Relaxed structures: WSTe on Mo0.75W0.25Se2

In the stack, the two sheets are strained by up to about 3% to share a cell.

The stack (Mo9S13Se24Te13W16), relaxed in r2SCAN+rVV10:
75
Lattice="11.7724 0 0 -5.8862 10.1952 0 0 0 24.4358" pbc="T T F"
Se 7.85 0.003 7.031
Se 4.905 1.699 7.028
Se 10.788 1.699 7.031
Se 1.964 3.402 7.031
Se 7.85 3.395 7.031
Se -0.981 5.098 7.028
Se 4.901 5.098 7.031
Se -3.922 6.8 7.031
Se 1.964 6.793 7.031
Se -0.985 8.496 7.031
Se 4.905 8.496 7.028
Se -3.922 10.192 7.031
Mo 5.883 0.007 8.662
Mo 2.95 1.7 8.662
W 8.828 1.699 8.661
Mo -0.004 3.405 8.663
Mo 5.883 3.392 8.662
Mo -2.935 5.097 8.662
W 2.943 5.097 8.662
Mo -0.003 6.791 8.663
Mo 5.883 6.802 8.662
W -2.942 8.497 8.661
Mo 2.95 8.495 8.662
Mo 5.882 10.189 8.661
Se 1.963 -0.001 10.288
Se 7.849 0.003 10.295
Se 4.905 1.702 10.298
Se 10.783 1.698 10.292
Se 1.962 3.403 10.294
Se 7.85 3.394 10.296
Se -0.981 5.099 10.299
Se 4.903 5.095 10.294
Se -3.918 6.8 10.291
Se 1.965 6.792 10.296
Se -0.983 8.499 10.294
Se 4.905 8.492 10.292
Te 5.291 0.429 14.027
Te 8.462 1.218 14.027
Te -0.139 2.001 14.031
Te 3.029 2.783 14.028
Te 6.195 3.568 14.026
Te -2.407 4.353 14.026
Te 0.764 5.137 14.025
Te 3.93 5.923 14.027
Te 7.098 6.706 14.032
Te -1.503 7.487 14.028
Te 1.668 8.275 14.027
Te 4.838 9.062 14.033
Te -3.764 9.84 14.035
W 0.31 0.171 15.966
W 3.48 0.954 15.964
W 6.649 1.739 15.961
W 9.819 2.524 15.961
W 1.217 3.308 15.963
W 4.385 4.091 15.961
W 7.554 4.875 15.962
W -1.049 5.659 15.961
W 2.121 6.444 15.962
W 5.289 7.229 15.963
W -3.313 8.011 15.965
W -0.143 8.796 15.961
W 3.026 9.582 15.962
S 5.292 0.431 17.469
S 8.46 1.215 17.468
S -0.143 2 17.469
S 3.027 2.785 17.469
S 6.196 3.568 17.468
S -2.406 4.353 17.47
S 0.763 5.138 17.468
S 3.932 5.922 17.469
S 7.1 6.705 17.469
S -1.5 7.489 17.469
S 1.668 8.274 17.468
S 4.837 9.058 17.469
S -3.765 9.841 17.47
